Relaxed structures from a DFT study of HNEt2 adsorbed on a free monolayer of MoS2

They can include metastable forms and reference structures, such as a clean host or a free molecule. Learned potentials proposed many of the starting structures, and made any amorphous part.

A slab (C4H11Mo16NS32), relaxed in r2SCAN+rVV10 with the first atom held:
64
Lattice="12.6927 0 0 -6.3464 10.9922 0 0 0 24" pbc="T T F"
S 1.587 0.916 5
S 4.76 0.915 4.999
S 7.934 0.916 5
S 11.106 0.916 5.002
S 0 3.662 5.002
S 3.172 3.662 4.998
S 6.348 3.662 4.997
S 9.52 3.662 5.002
S -1.585 6.409 5
S 1.586 6.409 4.997
S 4.76 6.41 4.992
S 7.937 6.409 4.995
S -3.171 9.159 4.998
S 0 9.158 4.999
S 3.173 9.16 4.996
S 6.347 9.162 4.995
Mo 3.173 7.327 6.549
Mo 6.348 7.328 6.545
Mo 0 1.83 6.557
Mo 3.174 1.831 6.555
Mo 6.346 1.831 6.554
Mo 9.52 1.83 6.558
Mo -1.587 4.579 6.557
Mo 1.587 4.579 6.555
Mo 4.76 4.579 6.55
Mo 7.932 4.579 6.554
Mo -3.172 7.327 6.553
Mo 0.001 7.327 6.554
Mo -4.758 10.075 6.553
Mo -1.586 10.075 6.554
Mo 1.587 10.075 6.553
Mo 4.76 10.074 6.554
S 1.588 0.914 8.111
S 4.761 0.915 8.11
S 7.932 0.914 8.111
S 11.106 0.912 8.113
S 0.001 3.663 8.113
S 3.176 3.665 8.11
S 6.343 3.663 8.108
S 9.518 3.663 8.113
S -1.586 6.412 8.111
S 1.59 6.412 8.11
S 4.763 6.413 8.1
S 7.931 6.414 8.106
S -3.173 9.159 8.109
S 0.001 9.159 8.11
S 3.172 9.156 8.106
S 6.348 9.155 8.105
H 4.733 5.029 10.603
H 3.509 7.232 10.573
H 7.268 5.075 10.731
H 4.867 9.374 10.716
H 5.967 7.165 10.796
H 6.578 3.663 11.531
C 5.271 5.387 11.503
N 5.366 6.835 11.547
C 4.081 7.509 11.481
C 4.253 9.014 11.547
H 3.289 9.521 11.487
C 6.647 4.752 11.572
H 3.484 7.164 12.331
H 4.669 5.07 12.361
H 7.155 5.039 12.493
H 4.746 9.302 12.476

A slab (C4H11Mo16NS32), relaxed in r2SCAN+rVV10 with the first atom held:
64
Lattice="12.6927 0 0 -6.3464 10.9922 0 0 0 24" pbc="T T F"
S 1.587 0.916 5
S 4.763 0.915 5.002
S 7.936 0.913 5.008
S 11.106 0.913 5.007
S 0.001 3.663 5.007
S 3.174 3.664 5.006
S 6.347 3.663 5.007
S 9.521 3.661 5.008
S -1.584 6.409 5.006
S 1.588 6.41 5.009
S 4.76 6.409 5.009
S 7.932 6.408 5.006
S -3.17 9.156 4.998
S 0.003 9.156 5.006
S 3.173 9.157 5.009
S 6.343 9.155 5.003
Mo 0.001 1.829 6.56
Mo 3.176 1.829 6.557
Mo 6.348 1.83 6.56
Mo 9.521 1.83 6.564
Mo -1.586 4.578 6.563
Mo 1.587 4.577 6.563
Mo 4.761 4.577 6.564
Mo 7.934 4.578 6.563
Mo -3.172 7.325 6.558
Mo 0 7.326 6.564
Mo 3.174 7.325 6.565
Mo 6.347 7.325 6.562
Mo -4.76 10.072 6.55
Mo -1.585 10.075 6.556
Mo 1.587 10.074 6.564
Mo 4.761 10.074 6.563
S 1.589 0.907 8.107
S 4.761 0.913 8.113
S 7.933 0.914 8.119
S 11.11 0.914 8.119
S 0.001 3.661 8.118
S 3.173 3.657 8.119
S 6.347 3.661 8.118
S 9.521 3.662 8.119
S -1.588 6.411 8.118
S 1.587 6.409 8.12
S 4.762 6.409 8.119
S 7.935 6.411 8.117
S -3.175 9.16 8.105
S -0.003 9.159 8.119
S 3.174 9.158 8.12
S 6.352 9.159 8.116
H 3.034 1.579 10.527
H -2.302 10.289 10.616
H 0.507 1.789 10.716
H -3.877 8.304 10.854
H -4.744 10.59 10.873
H 1.363 3.18 11.382
C 2.486 1.334 11.459
C 1.186 2.111 11.511
C -2.885 10.1 11.538
H -2.294 8.02 11.577
N -4.097 10.899 11.594
C -3.202 8.621 11.654
H 3.14 1.641 12.282
H -2.244 10.411 12.37
H 0.681 1.95 12.465
H -3.687 8.406 12.607

A slab (C4H11Mo16NS32), relaxed in r2SCAN+rVV10 with the first atom held:
64
Lattice="12.6927 0 0 -6.3464 10.9922 0 0 0 24" pbc="T T F"
S 1.587 0.916 5
S 4.762 0.915 5
S 7.933 0.915 4.997
S 11.111 0.914 4.998
S 0.003 3.663 5.002
S 3.175 3.664 5
S 6.348 3.664 5
S 9.523 3.666 4.997
S -1.583 6.412 5.001
S 1.59 6.412 5.002
S 4.761 6.412 5
S 7.937 6.412 4.999
S -3.169 9.16 5
S 0.003 9.159 5.001
S 3.177 9.16 5.002
S 6.349 9.161 4.997
Mo 9.522 1.831 6.548
Mo 0.001 1.83 6.559
Mo 3.175 1.831 6.554
Mo 6.349 1.832 6.555
Mo -1.584 4.58 6.555
Mo 1.589 4.58 6.556
Mo 4.762 4.58 6.556
Mo 7.936 4.58 6.554
Mo -3.17 7.328 6.555
Mo 0.003 7.328 6.557
Mo 3.176 7.328 6.557
Mo 6.35 7.329 6.552
Mo -4.757 10.075 6.553
Mo -1.584 10.076 6.556
Mo 1.589 10.077 6.555
Mo 4.765 10.076 6.557
S 1.59 0.912 8.111
S 4.762 0.916 8.111
S 7.938 0.917 8.109
S 11.104 0.915 8.109
S 0.002 3.666 8.111
S 3.175 3.662 8.112
S 6.349 3.664 8.11
S 9.523 3.661 8.109
S -1.585 6.412 8.111
S 1.589 6.412 8.113
S 4.764 6.413 8.111
S 7.935 6.412 8.11
S -3.171 9.16 8.111
S 0.003 9.161 8.111
S 3.175 9.162 8.111
S 6.354 9.161 8.107
H 4.957 8.648 10.527
H 0.585 1.904 10.621
H -1.149 2.043 10.838
H 3.886 10.902 10.875
N 12.289 0.121 11.009
C -0.252 1.554 11.234
H -5.956 10.615 11.399
C 4.745 9.035 11.524
C 4.7 10.55 11.522
H 3.793 8.619 11.855
H 5.524 8.669 12.199
H 4.464 10.903 12.538
C -0.023 1.98 12.682
H 0.095 3.064 12.746
H 0.886 1.521 13.079
H -0.856 1.699 13.328

A slab (C4H11Mo16NS32), relaxed in r2SCAN+rVV10 with the first atom held:
64
Lattice="12.6927 0 0 -6.3464 10.9922 0 0 0 24" pbc="T T F"
S 1.587 0.916 5
S 4.764 0.918 4.998
S 7.937 0.918 5.001
S 11.109 0.917 5.002
S 0.002 3.664 5.002
S 3.177 3.666 5
S 6.351 3.665 5.003
S 9.523 3.664 5.003
S -1.585 6.411 5.001
S 1.591 6.411 5
S 4.764 6.412 5.002
S 7.937 6.412 5.002
S -3.17 9.16 4.998
S 0.005 9.159 4.997
S 3.178 9.16 5
S 6.349 9.159 5
Mo 0.003 1.833 6.557
Mo 3.176 1.833 6.553
Mo 6.35 1.833 6.557
Mo 9.523 1.832 6.558
Mo -1.584 4.581 6.558
Mo 1.59 4.58 6.556
Mo 4.763 4.58 6.557
Mo 7.937 4.581 6.559
Mo -3.169 7.329 6.557
Mo 0.003 7.327 6.554
Mo 3.177 7.328 6.556
Mo 6.351 7.328 6.556
Mo -4.757 10.076 6.554
Mo -1.582 10.077 6.551
Mo 1.591 10.076 6.553
Mo 4.763 10.076 6.556
S 1.592 0.917 8.109
S 4.761 0.916 8.109
S 7.936 0.914 8.112
S 11.11 0.915 8.113
S 0.003 3.665 8.113
S 3.176 3.663 8.111
S 6.35 3.664 8.113
S 9.523 3.664 8.114
S -1.583 6.415 8.113
S 1.589 6.413 8.111
S 4.763 6.412 8.112
S 7.938 6.415 8.114
S -3.168 9.166 8.107
S 0.005 9.159 8.105
S 3.176 9.16 8.112
S 6.35 9.159 8.11
H -4.226 8.393 10.634
H -1.711 8.438 10.551
H -5.425 10.626 10.73
H -0.52 10.681 10.725
H -2.98 10.533 10.807
H 0.399 9.361 11.448
C -4.176 9.05 11.525
C -1.743 9.059 11.469
H 6.374 9.346 11.549
C -0.516 9.948 11.538
N -2.961 9.844 11.555
C -5.403 9.939 11.581
H -1.744 8.356 12.308
H -4.156 8.382 12.392
H -5.401 10.537 12.493
H -0.494 10.496 12.481
